Relaxed structures: VNbCSn

One point defect at a time was put into VNbCSn: C vacancy (next to 6 Nb); C vacancy (next to 6 V); H interstitial. The perfect cell has 32 atoms. Its lattice was held, and the atoms relaxed.

VNbCSn (P-3m1), relaxed in r2SCAN+SOC:
{"group": "P-3m1", "cell": {"a": 3.193, "c": 13.351}, "sites": [["C", "1a", 0, 0, 0], ["C", "1b", 0, 0, 0.5], ["Nb", "2d", "1/3", "2/3", 0.0877], ["Sn", "2d", "1/3", "2/3", 0.7357], ["V", "2d", "1/3", "2/3", 0.4302]]}

A neutral C vacancy (next to 6 Nb) in VNbCSn (P-3m1), 32-atom cell, relaxed in r2SCAN:
{"group": "P-3m1", "cell": {"a": 6.384, "c": 13.358}, "sites": [["C", "1b", 0, 0, 0.5], ["C", "3e", 0, 0.5, 0], ["C", "3f", 0, 0.5, 0.5], ["Nb", "2d", "1/3", "2/3", 0.0871], ["Nb", "6i", 0.1635, 0.327, 0.9126], ["Sn", "2d", "1/3", "2/3", 0.7394], ["Sn", "6i", 0.1668, 0.3335, 0.2644], ["V", "2d", "1/3", "2/3", 0.43], ["V", "6i", 0.1667, 0.3334, 0.5705]]}

A neutral C vacancy (next to 6 Nb) in VNbCSn (P-3m1), 32-atom cell, relaxed in PBEsol:
{"group": "P-3m1", "cell": {"a": 6.326, "c": 13.301}, "sites": [["C", "1b", 0, 0, 0.5], ["C", "3e", 0, 0.5, 0], ["C", "3f", 0, 0.5, 0.5], ["Nb", "2d", "1/3", "2/3", 0.0873], ["Nb", "6i", 0.1646, 0.3293, 0.912], ["Sn", "2d", "1/3", "2/3", 0.7388], ["Sn", "6i", 0.1667, 0.3333, 0.2643], ["V", "2d", "1/3", "2/3", 0.429], ["V", "6i", 0.1667, 0.3335, 0.5713]]}

A neutral C vacancy (next to 6 Nb) in VNbCSn (P-3m1), 32-atom cell, relaxed in r2SCAN+SOC:
{"group": "P-3m1", "cell": {"a": 6.386, "c": 13.351}, "sites": [["C", "1b", 0, 0, 0.5], ["C", "3e", 0, 0.5, 0], ["C", "3f", 0, 0.5, 0.5], ["Nb", "2d", "1/3", "2/3", 0.0872], ["Nb", "6i", 0.1635, 0.327, 0.9126], ["Sn", "2d", "1/3", "2/3", 0.7394], ["Sn", "6i", 0.1668, 0.3335, 0.2644], ["V", "2d", "1/3", "2/3", 0.43], ["V", "6i", 0.1667, 0.3334, 0.5706]]}

A neutral C vacancy (next to 6 V) in VNbCSn (P-3m1), 32-atom cell, relaxed in r2SCAN:
{"group": "P-3m1", "cell": {"a": 6.384, "c": 13.358}, "sites": [["C", "1a", 0, 0, 0], ["C", "3e", 0, 0.5, 0], ["C", "3f", 0, 0.5, 0.5], ["Nb", "2d", "1/3", "2/3", 0.0866], ["Nb", "6i", 0.1663, 0.3326, 0.9111], ["Sn", "2d", "1/3", "2/3", 0.7326], ["Sn", "6i", 0.1662, 0.3325, 0.2648], ["V", "2d", "1/3", "2/3", 0.4282], ["V", "6i", 0.1625, 0.3251, 0.5673]]}

A neutral C vacancy (next to 6 V) in VNbCSn (P-3m1), 32-atom cell, relaxed in PBEsol:
{"group": "P-3m1", "cell": {"a": 6.326, "c": 13.301}, "sites": [["C", "1a", 0, 0, 0], ["C", "3e", 0, 0.5, 0], ["C", "3f", 0, 0.5, 0.5], ["Nb", "2d", "1/3", "2/3", 0.0872], ["Nb", "6i", 0.1664, 0.3328, 0.9112], ["Sn", "2d", "1/3", "2/3", 0.7326], ["Sn", "6i", 0.1661, 0.3322, 0.2652], ["V", "2d", "1/3", "2/3", 0.4279], ["V", "6i", 0.1642, 0.3284, 0.5687]]}

A neutral C vacancy (next to 6 V) in VNbCSn (P-3m1), 32-atom cell, relaxed in r2SCAN+SOC:
{"group": "P-3m1", "cell": {"a": 6.386, "c": 13.351}, "sites": [["C", "1a", 0, 0, 0], ["C", "3e", 0, 0.5, 0], ["C", "3f", 0, 0.5, 0.5], ["Nb", "2d", "1/3", "2/3", 0.0866], ["Nb", "6i", 0.1663, 0.3326, 0.9111], ["Sn", "2d", "1/3", "2/3", 0.7326], ["Sn", "6i", 0.1662, 0.3325, 0.2648], ["V", "2d", "1/3", "2/3", 0.4281], ["V", "6i", 0.1626, 0.3251, 0.5673]]}

A neutral H interstitial in VNbCSn (P-3m1), 32-atom cell, relaxed in r2SCAN:
{"group": "P3m1", "cell": {"a": 6.384, "c": 13.358}, "sites": [["C", "1a", 0, 0, 0.0094], ["C", "1a", 0, 0, 0.4994], ["C", "3d", 0.002, 0.501, 0.999], ["C", "3d", 0.0021, 0.5011, 0.4985], ["H", "1a", 0, 0, 0.8431], ["Nb", "1b", "1/3", "2/3", 0.087], ["Nb", "1c", "2/3", "1/3", 0.913], ["Nb", "3d", 0.1633, 0.3267, 0.9123], ["Nb", "3d", 0.3381, 0.1691, 0.0884], ["Sn", "1b", "1/3", "2/3", 0.7355], ["Sn", "1c", "2/3", "1/3", 0.2649], ["Sn", "3d", 0.1667, 0.3333, 0.2637], ["Sn", "3d", 0.3448, 0.1724, 0.7321], ["V", "1b", "1/3", "2/3", 0.4288], ["V", "1c", "2/3", "1/3", 0.5652], ["V", "3d", 0.1666, 0.3332, 0.5693], ["V", "3d", 0.332, 0.166, 0.4291]]}

A neutral H interstitial in VNbCSn (P-3m1), 32-atom cell, relaxed in PBEsol:
{"group": "P3m1", "cell": {"a": 6.326, "c": 13.301}, "sites": [["C", "1a", 0, 0, 0.008], ["C", "1a", 0, 0, 0.4995], ["C", "3d", 0.0012, 0.5006, 0.9993], ["C", "3d", 0.0016, 0.5008, 0.4985], ["H", "1a", 0, 0, 0.8422], ["Nb", "1b", "1/3", "2/3", 0.0874], ["Nb", "1c", "2/3", "1/3", 0.9124], ["Nb", "3d", 0.164, 0.3279, 0.9122], ["Nb", "3d", 0.3375, 0.1687, 0.0887], ["Sn", "1b", "1/3", "2/3", 0.7354], ["Sn", "1c", "2/3", "1/3", 0.265], ["Sn", "3d", 0.1667, 0.3333, 0.264], ["Sn", "3d", 0.3435, 0.1718, 0.7321], ["V", "1b", "1/3", "2/3", 0.4281], ["V", "1c", "2/3", "1/3", 0.5665], ["V", "3d", 0.1667, 0.3334, 0.5702], ["V", "3d", 0.3319, 0.166, 0.4282]]}

A neutral H interstitial in VNbCSn (P-3m1), 32-atom cell, relaxed in r2SCAN+SOC:
{"group": "P3m1", "cell": {"a": 6.386, "c": 13.351}, "sites": [["C", "1a", 0, 0, 0.0095], ["C", "1a", 0, 0, 0.4994], ["C", "3d", 0.0021, 0.501, 0.999], ["C", "3d", 0.0021, 0.5011, 0.4985], ["H", "1a", 0, 0, 0.8432], ["Nb", "1b", "1/3", "2/3", 0.087], ["Nb", "1c", "2/3", "1/3", 0.9129], ["Nb", "3d", 0.1633, 0.3266, 0.9123], ["Nb", "3d", 0.3382, 0.1691, 0.0884], ["Sn", "1b", "1/3", "2/3", 0.7355], ["Sn", "1c", "2/3", "1/3", 0.2649], ["Sn", "3d", 0.1666, 0.3333, 0.2637], ["Sn", "3d", 0.3449, 0.1724, 0.7321], ["V", "1b", "1/3", "2/3", 0.4288], ["V", "1c", "2/3", "1/3", 0.5652], ["V", "3d", 0.1666, 0.3332, 0.5694], ["V", "3d", 0.332, 0.166, 0.4291]]}
